Relaxed structures from a DFT study of Mg at the coincidence interface of Cu(111) with Ru(0001)

They can include metastable forms and reference structures, such as a clean host or a free molecule. Learned potentials proposed many of the starting structures, and made any amorphous part.

A periodic cell (Cu90MgRu48), relaxed in r2SCAN with the first 25 atoms held:
139
Lattice="8.8487 2.1895 0 -6.3205 6.5684 0 0 0 23.3596" pbc="T T T"
Ru 1.865 1.82 19.224
Ru -0.64 2.51 19.224
Ru 6.286 2.876 19.211
Ru 3.736 3.631 19.201
Ru 1.248 4.398 19.211
Ru -1.245 5.075 19.206
Ru 5.706 5.415 19.201
Ru -3.764 5.81 19.211
Ru 3.176 6.228 19.201
Ru -6.305 6.564 19.224
Ru 0.625 6.946 19.206
Ru -1.931 7.631 19.206
Cu 0.414 1.442 21.442
Cu 3.009 1.428 21.478
Cu 5.542 1.465 21.459
Cu 1.751 3.516 21.503
Cu -0.872 3.696 21.478
Cu 6.797 3.752 21.503
Cu 0.398 5.747 21.459
Cu -4.779 5.815 21.503
Cu -2.171 5.871 21.459
Cu 1.633 7.959 21.478
Cu 4.341 3.645 21.597
Cu -3.459 3.742 21.597
Cu 2.886 5.696 21.597
Cu 1.685 0.739 0.17
Cu -2.12 2.923 0.219
Cu 0.394 2.897 0.171
Cu 2.965 2.903 0.219
Cu 5.526 2.896 0.231
Cu 8.02 2.889 0.171
Cu -3.394 5.144 0.23
Cu -0.877 5.102 0.186
Cu 1.646 5.053 0.231
Cu -2.09 7.305 0.186
Cu 0.424 7.255 0.186
Cu 2.933 7.267 0.219
Cu 4.209 5.094 0.28
Cu -0.848 2.159 2.249
Cu 1.674 2.188 2.249
Cu -5.882 6.559 2.249
Cu -0.842 6.555 2.247
Cu 4.223 2.185 2.266
Cu 6.764 2.16 2.259
Cu -2.119 4.368 2.267
Cu 0.397 4.354 2.26
Cu 2.941 4.362 2.295
Cu 5.484 4.359 2.294
Cu 1.69 6.543 2.267
Cu -3.367 6.581 2.259
Cu 4.216 6.563 2.295
Cu 0.428 1.447 4.322
Cu 5.488 1.447 4.305
Cu 2.941 1.471 4.306
Cu -3.364 3.632 4.347
Cu -0.849 3.611 4.308
Cu 1.674 3.645 4.335
Cu 4.216 3.638 4.347
Cu 6.75 3.617 4.334
Cu -4.613 5.838 4.333
Cu -2.102 5.828 4.305
Cu 0.426 5.823 4.306
Cu 2.959 5.829 4.348
Cu 1.721 8.018 4.306
Cu -0.832 5.058 6.327
Cu -2.127 7.308 6.326
Cu 0.471 7.308 6.326
Cu 1.697 0.733 6.395
Cu -2.101 2.871 6.398
Cu 0.422 2.9 6.397
Cu 2.933 2.933 6.396
Cu 5.478 2.888 6.4
Cu 8.033 2.904 6.396
Cu -3.334 5.095 6.399
Cu 1.686 5.119 6.402
Cu 4.225 5.096 6.413
Cu 2.998 7.301 6.397
Cu 4.152 2.218 8.441
Cu 6.762 2.231 8.448
Cu -2.084 4.282 8.446
Cu -3.395 6.531 8.445
Mg -0.822 6.56 8.399
Cu 1.778 6.606 8.447
Cu -0.816 2.17 8.492
Cu 1.688 2.175 8.489
Cu 0.48 4.344 8.453
Cu 5.465 4.342 8.482
Cu 2.957 4.406 8.483
Cu 4.268 6.544 8.482
Cu -5.875 6.572 8.491
Cu 2.914 1.312 10.524
Cu 5.36 1.491 10.475
Cu -0.68 3.662 10.535
Cu -2.034 5.698 10.479
Cu 0.542 5.942 10.487
Cu 1.619 8.139 10.532
Cu 0.439 1.449 10.594
Cu -3.305 3.589 10.579
Cu 4.156 3.63 10.575
Cu 1.757 3.665 10.559
Cu 6.704 3.68 10.558
Cu -4.613 5.763 10.556
Cu 2.997 5.895 10.581
Ru 3.398 2.189 12.825
Ru 0.821 2.88 12.814
Ru 7.819 3.243 12.813
Ru -1.719 3.631 12.826
Ru 5.296 3.999 12.83
Ru 2.736 4.689 12.831
Ru 4.609 6.557 12.831
Ru -4.847 6.932 12.814
Ru 2.112 7.233 12.825
Ru 0.18 5.404 12.854
Ru -2.344 6.22 12.856
Ru -0.374 7.996 12.854
Ru 1.894 1.807 14.94
Ru -0.642 2.529 14.94
Ru 6.319 2.899 14.94
Ru 1.263 4.352 14.942
Ru -1.279 5.082 14.931
Ru -3.801 5.815 14.943
Ru 0.637 6.902 14.931
Ru -1.898 7.651 14.929
Ru 2.528 8.729 14.942
Ru 3.79 3.634 14.959
Ru 5.676 5.447 14.959
Ru 3.162 6.175 14.962
Ru 3.364 2.167 17.1
Ru 0.834 2.902 17.099
Ru 7.788 3.257 17.099
Ru -1.688 3.626 17.099
Ru 5.258 3.984 17.117
Ru 2.728 4.73 17.117
Ru 0.2 5.458 17.08
Ru -2.316 6.185 17.081
Ru 4.639 6.548 17.118
Ru -4.845 6.914 17.1
Ru 2.101 7.28 17.1
Ru -0.428 8 17.081

A slab (Cu90MgRu48), relaxed in r2SCAN with the first 25 atoms held:
139
Lattice="8.8487 2.1895 0 -6.3205 6.5684 0 0 0 34.05" pbc="T T F"
Ru 1.866 1.82 12.896
Ru -0.639 2.51 12.896
Ru 6.286 2.876 12.884
Ru 3.737 3.631 12.874
Ru 1.248 4.398 12.884
Ru -1.245 5.075 12.879
Ru 5.706 5.415 12.874
Ru -3.764 5.81 12.884
Ru 3.176 6.228 12.874
Ru -6.305 6.564 12.896
Ru 0.625 6.947 12.879
Ru -1.93 7.631 12.879
Cu 0.414 1.442 15.114
Cu 5.542 1.466 15.132
Cu 0.399 5.747 15.132
Cu -2.17 5.871 15.132
Cu 3.009 1.429 15.15
Cu 1.751 3.516 15.176
Cu -0.872 3.696 15.15
Cu 6.798 3.752 15.176
Cu -4.779 5.815 15.176
Cu 1.633 7.959 15.15
Cu 4.342 3.646 15.269
Cu -3.458 3.742 15.269
Cu 2.887 5.697 15.269
Ru 3.356 2.173 6.507
Ru 0.827 2.899 6.506
Ru 7.784 3.262 6.507
Ru -1.699 3.626 6.506
Ru 5.254 3.994 6.509
Ru 2.727 4.725 6.509
Ru 0.198 5.453 6.503
Ru -2.33 6.185 6.504
Ru 4.624 6.549 6.51
Ru -4.857 6.916 6.507
Ru 2.098 7.279 6.506
Ru -0.433 8.008 6.503
Ru 1.884 1.807 8.611
Ru -0.643 2.534 8.611
Ru 6.309 2.901 8.605
Ru 3.78 3.632 8.604
Ru 1.255 4.36 8.604
Ru -1.275 5.087 8.598
Ru 5.677 5.452 8.604
Ru -3.803 5.818 8.605
Ru 3.152 6.185 8.603
Ru 0.624 6.915 8.598
Ru -1.909 7.646 8.598
Ru 2.519 8.739 8.611
Ru 3.361 2.171 10.775
Ru 0.833 2.906 10.78
Ru 7.784 3.261 10.78
Ru -1.691 3.63 10.775
Ru 5.254 3.989 10.788
Ru 2.728 4.734 10.787
Ru 0.201 5.461 10.752
Ru -2.319 6.184 10.752
Ru 4.636 6.549 10.787
Ru -4.848 6.915 10.78
Ru 2.1 7.282 10.774
Ru -0.432 8.004 10.753
Cu 1.682 0.73 17.212
Cu 0.392 2.89 17.212
Cu 8.015 2.884 17.212
Cu -0.879 5.096 17.23
Cu 0.42 7.249 17.229
Cu -2.094 7.297 17.229
Cu -2.122 2.917 17.259
Cu 2.961 2.895 17.257
Cu 5.521 2.889 17.271
Cu 1.643 5.048 17.269
Cu -3.395 5.136 17.271
Cu 4.206 5.087 17.315
Cu 2.93 7.26 17.258
Cu -0.855 2.155 19.299
Cu 1.67 2.172 19.297
Cu 4.213 2.172 19.314
Cu 6.751 2.152 19.309
Cu 0.391 4.345 19.308
Cu -2.126 4.359 19.318
Cu 2.933 4.352 19.332
Cu 5.475 4.351 19.335
Cu -5.898 6.545 19.298
Cu -0.853 6.544 19.302
Cu 1.676 6.532 19.314
Cu -3.377 6.565 19.31
Cu 4.206 6.551 19.335
Cu 0.409 1.427 21.365
Cu 2.935 1.437 21.372
Cu 5.467 1.43 21.371
Cu -3.384 3.618 21.396
Cu -0.863 3.612 21.377
Cu 1.665 3.617 21.375
Cu 4.2 3.621 21.389
Cu 6.732 3.614 21.38
Cu -4.643 5.812 21.382
Cu -2.122 5.81 21.377
Cu 0.404 5.804 21.37
Cu 2.938 5.807 21.388
Cu 1.681 7.994 21.371
Cu 1.671 0.701 23.437
Cu 0.404 2.884 23.437
Cu 2.93 2.889 23.441
Cu 5.462 2.89 23.444
Cu 7.992 2.886 23.433
Cu -0.862 5.074 23.439
Cu 1.668 5.076 23.436
Cu -2.123 7.268 23.432
Cu 0.406 7.266 23.428
Cu 2.938 7.266 23.444
Cu -2.125 2.886 23.456
Cu -3.386 5.076 23.456
Cu 4.199 5.079 23.461
Cu 4.194 2.145 25.489
Cu 6.723 2.148 25.484
Cu -0.865 2.152 25.496
Cu 1.665 2.151 25.498
Cu -2.135 4.335 25.53
Cu 0.406 4.342 25.488
Cu 2.933 4.341 25.498
Cu 5.458 4.35 25.534
Cu -5.923 6.532 25.489
Cu -3.391 6.527 25.495
Cu -0.86 6.53 25.482
Cu 1.665 6.531 25.485
Cu 4.204 6.525 25.534
Cu 0.399 1.427 27.543
Cu 2.922 1.411 27.541
Cu 5.467 1.426 27.534
Cu -0.816 3.609 27.532
Cu 1.674 3.604 27.543
Cu 4.172 3.564 27.534
Cu 6.752 3.569 27.532
Cu -4.681 5.836 27.532
Cu -2.109 5.842 27.53
Cu 0.388 5.8 27.534
Cu 2.881 5.79 27.533
Cu 1.669 7.974 27.535
Mg -3.392 3.605 28.088

A slab (Cu91MgRu48), relaxed in r2SCAN with the first 25 atoms held:
140
Lattice="8.8487 2.1895 0 -6.3205 6.5684 0 0 0 34.05" pbc="T T F"
Ru 1.866 1.82 12.896
Ru -0.639 2.51 12.896
Ru 6.286 2.876 12.884
Ru 3.737 3.631 12.874
Ru 1.248 4.398 12.884
Ru -1.245 5.075 12.879
Ru 5.706 5.415 12.874
Ru -3.764 5.81 12.884
Ru 3.176 6.228 12.874
Ru -6.305 6.564 12.896
Ru 0.625 6.947 12.879
Ru -1.93 7.631 12.879
Cu 0.414 1.442 15.114
Cu 5.542 1.466 15.132
Cu 0.399 5.747 15.132
Cu -2.17 5.871 15.132
Cu 3.009 1.429 15.15
Cu 1.751 3.516 15.176
Cu -0.872 3.696 15.15
Cu 6.798 3.752 15.176
Cu -4.779 5.815 15.176
Cu 1.633 7.959 15.15
Cu 4.342 3.646 15.269
Cu -3.458 3.742 15.269
Cu 2.887 5.697 15.269
Mg 0.411 1.436 4.336
Ru 3.35 2.172 6.496
Ru 0.838 2.938 6.501
Ru 7.748 3.254 6.503
Ru -1.692 3.621 6.496
Ru 5.25 3.992 6.508
Ru 2.727 4.732 6.508
Ru 0.202 5.458 6.502
Ru -2.327 6.181 6.503
Ru 4.629 6.547 6.508
Ru -4.829 6.889 6.502
Ru 2.101 7.288 6.496
Ru -0.437 8.01 6.502
Ru 1.887 1.809 8.62
Ru -0.645 2.537 8.621
Ru 6.307 2.902 8.615
Ru 3.781 3.633 8.599
Ru 1.256 4.363 8.614
Ru -1.275 5.088 8.592
Ru 5.676 5.454 8.598
Ru -3.802 5.818 8.615
Ru 3.152 6.185 8.598
Ru 0.624 6.916 8.591
Ru -1.908 7.647 8.593
Ru 2.519 8.738 8.621
Ru 3.363 2.171 10.771
Ru 0.832 2.906 10.775
Ru 7.786 3.262 10.775
Ru -1.692 3.631 10.771
Ru 5.254 3.991 10.788
Ru 2.73 4.734 10.787
Ru 0.199 5.463 10.752
Ru -2.317 6.186 10.751
Ru 4.635 6.548 10.787
Ru -4.849 6.916 10.775
Ru 2.099 7.281 10.771
Ru -0.432 8.004 10.752
Cu 1.682 0.729 17.213
Cu 0.393 2.889 17.213
Cu 8.016 2.883 17.212
Cu -0.877 5.096 17.23
Cu 0.42 7.249 17.229
Cu -2.093 7.296 17.229
Cu -2.122 2.916 17.258
Cu 2.962 2.894 17.257
Cu 5.521 2.888 17.27
Cu 1.644 5.048 17.27
Cu -3.395 5.136 17.271
Cu 4.206 5.087 17.315
Cu 2.929 7.26 17.258
Cu -0.855 2.154 19.299
Cu 1.67 2.17 19.299
Cu 4.213 2.168 19.315
Cu 6.75 2.15 19.31
Cu 0.392 4.344 19.309
Cu 2.933 4.35 19.332
Cu 5.475 4.348 19.333
Cu -2.125 4.358 19.316
Cu -5.899 6.544 19.299
Cu -0.852 6.542 19.304
Cu 1.676 6.532 19.315
Cu -3.378 6.564 19.31
Cu 4.205 6.55 19.333
Cu 0.409 1.427 21.369
Cu 2.936 1.434 21.375
Cu 5.468 1.427 21.375
Cu -3.383 3.617 21.387
Cu -0.86 3.612 21.375
Cu 1.666 3.616 21.378
Cu 4.201 3.617 21.387
Cu 6.733 3.611 21.379
Cu -4.644 5.812 21.379
Cu -2.12 5.809 21.375
Cu 0.407 5.804 21.375
Cu 2.937 5.806 21.387
Cu 1.679 7.993 21.375
Cu 1.67 0.698 23.44
Cu -2.122 2.884 23.444
Cu 0.404 2.884 23.44
Cu 2.932 2.887 23.444
Cu 5.463 2.885 23.443
Cu 7.992 2.885 23.44
Cu -3.386 5.076 23.444
Cu -0.859 5.074 23.439
Cu 1.668 5.075 23.443
Cu 4.198 5.075 23.448
Cu -2.122 7.266 23.439
Cu 0.407 7.264 23.439
Cu 2.935 7.266 23.444
Cu -0.861 2.147 25.5
Cu 1.666 2.148 25.499
Cu 4.195 2.148 25.499
Cu 6.724 2.148 25.498
Cu -2.125 4.337 25.5
Cu 0.402 4.337 25.498
Cu 2.93 4.338 25.502
Cu 5.459 4.337 25.502
Cu -5.917 6.528 25.5
Cu -3.389 6.528 25.498
Cu -0.861 6.527 25.497
Cu 1.667 6.527 25.499
Cu 4.196 6.528 25.502
Cu 0.403 1.415 27.542
Cu 2.931 1.415 27.541
Cu 5.46 1.415 27.54
Cu -3.389 3.605 27.543
Cu -0.861 3.605 27.542
Cu 1.666 3.605 27.542
Cu 4.195 3.604 27.543
Cu 6.724 3.604 27.542
Cu -4.653 5.795 27.542
Cu -2.125 5.794 27.54
Cu 0.403 5.794 27.54
Cu 2.931 5.794 27.543
Cu 1.667 7.984 27.541

A slab (Cu91MgRu48), relaxed in r2SCAN with the first 25 atoms held:
140
Lattice="8.8487 2.1895 0 -6.3205 6.5684 0 0 0 34.05" pbc="T T F"
Ru 1.866 1.82 12.896
Ru -0.639 2.51 12.896
Ru 6.286 2.876 12.884
Ru 3.737 3.631 12.874
Ru 1.248 4.398 12.884
Ru -1.245 5.075 12.879
Ru 5.706 5.415 12.874
Ru -3.764 5.81 12.884
Ru 3.176 6.228 12.874
Ru -6.305 6.564 12.896
Ru 0.625 6.947 12.879
Ru -1.93 7.631 12.879
Cu 0.414 1.442 15.114
Cu 5.542 1.466 15.132
Cu 0.399 5.747 15.132
Cu -2.17 5.871 15.132
Cu 3.009 1.429 15.15
Cu 1.751 3.516 15.176
Cu -0.872 3.696 15.15
Cu 6.798 3.752 15.176
Cu -4.779 5.815 15.176
Cu 1.633 7.959 15.15
Cu 4.342 3.646 15.269
Cu -3.458 3.742 15.269
Cu 2.887 5.697 15.269
Mg 2.518 8.739 4.342
Ru 3.358 2.173 6.505
Ru 0.828 2.9 6.5
Ru 7.759 3.291 6.501
Ru -1.7 3.627 6.505
Ru 5.255 3.997 6.508
Ru 2.726 4.726 6.509
Ru 0.2 5.453 6.502
Ru -2.329 6.187 6.502
Ru 4.625 6.551 6.503
Ru -4.819 6.928 6.5
Ru 2.087 7.244 6.501
Ru -0.433 8.01 6.497
Ru 1.888 1.812 8.621
Ru -0.643 2.539 8.621
Ru 6.304 2.903 8.614
Ru 3.78 3.632 8.6
Ru 1.255 4.36 8.598
Ru -1.275 5.088 8.594
Ru 5.676 5.455 8.597
Ru -3.799 5.817 8.614
Ru 3.154 6.182 8.614
Ru 0.62 6.914 8.606
Ru -1.908 7.647 8.591
Ru 2.519 8.74 8.607
Ru 3.364 2.171 10.776
Ru 0.833 2.907 10.777
Ru 7.785 3.261 10.774
Ru -1.693 3.631 10.776
Ru 5.253 3.991 10.789
Ru 2.727 4.732 10.789
Ru 0.201 5.46 10.754
Ru -2.316 6.186 10.753
Ru 4.636 6.55 10.785
Ru -4.849 6.915 10.772
Ru 2.1 7.284 10.768
Ru -0.432 8.005 10.75
Cu 1.681 0.729 17.213
Cu 0.393 2.889 17.214
Cu 8.015 2.882 17.212
Cu -0.877 5.095 17.23
Cu 0.42 7.248 17.229
Cu -2.094 7.295 17.229
Cu -2.122 2.916 17.258
Cu 2.962 2.893 17.258
Cu 5.521 2.887 17.27
Cu 1.644 5.047 17.27
Cu -3.395 5.135 17.272
Cu 4.206 5.086 17.315
Cu 2.929 7.259 17.257
Cu 6.75 2.149 19.31
Cu -0.855 2.153 19.3
Cu 1.67 2.169 19.3
Cu 4.213 2.167 19.316
Cu 0.392 4.343 19.31
Cu 2.933 4.349 19.333
Cu 5.475 4.347 19.334
Cu -2.124 4.357 19.317
Cu -5.899 6.543 19.299
Cu -0.852 6.541 19.304
Cu 1.676 6.531 19.315
Cu 4.205 6.549 19.333
Cu -3.378 6.563 19.311
Cu 0.409 1.425 21.37
Cu 2.936 1.433 21.377
Cu 5.468 1.425 21.376
Cu -3.383 3.615 21.388
Cu -0.86 3.61 21.376
Cu 1.666 3.615 21.379
Cu 4.201 3.615 21.387
Cu 6.733 3.61 21.38
Cu -4.645 5.81 21.38
Cu -2.12 5.808 21.376
Cu 0.406 5.803 21.376
Cu 2.937 5.805 21.388
Cu 1.679 7.991 21.376
Cu 1.67 0.696 23.442
Cu -2.122 2.881 23.445
Cu 0.404 2.882 23.441
Cu 2.932 2.885 23.445
Cu 5.463 2.882 23.445
Cu 7.992 2.882 23.442
Cu -3.386 5.074 23.445
Cu -0.859 5.072 23.441
Cu 1.668 5.073 23.444
Cu 4.198 5.073 23.45
Cu -2.122 7.264 23.441
Cu 0.407 7.262 23.441
Cu 2.935 7.263 23.446
Cu -0.861 2.145 25.501
Cu 1.666 2.146 25.501
Cu 4.195 2.146 25.501
Cu 6.724 2.145 25.5
Cu -2.125 4.335 25.501
Cu 0.402 4.335 25.5
Cu 2.93 4.335 25.504
Cu 5.459 4.335 25.504
Cu -5.917 6.525 25.501
Cu -3.389 6.526 25.5
Cu -0.861 6.525 25.499
Cu 1.667 6.525 25.501
Cu 4.196 6.525 25.504
Cu 0.402 1.413 27.544
Cu 2.931 1.413 27.543
Cu 5.459 1.413 27.543
Cu -3.389 3.602 27.546
Cu -0.862 3.602 27.544
Cu 1.666 3.603 27.544
Cu 4.195 3.602 27.545
Cu 6.723 3.602 27.545
Cu -4.653 5.792 27.544
Cu -2.125 5.792 27.543
Cu 0.402 5.792 27.543
Cu 2.931 5.792 27.545
Cu 1.667 7.981 27.544
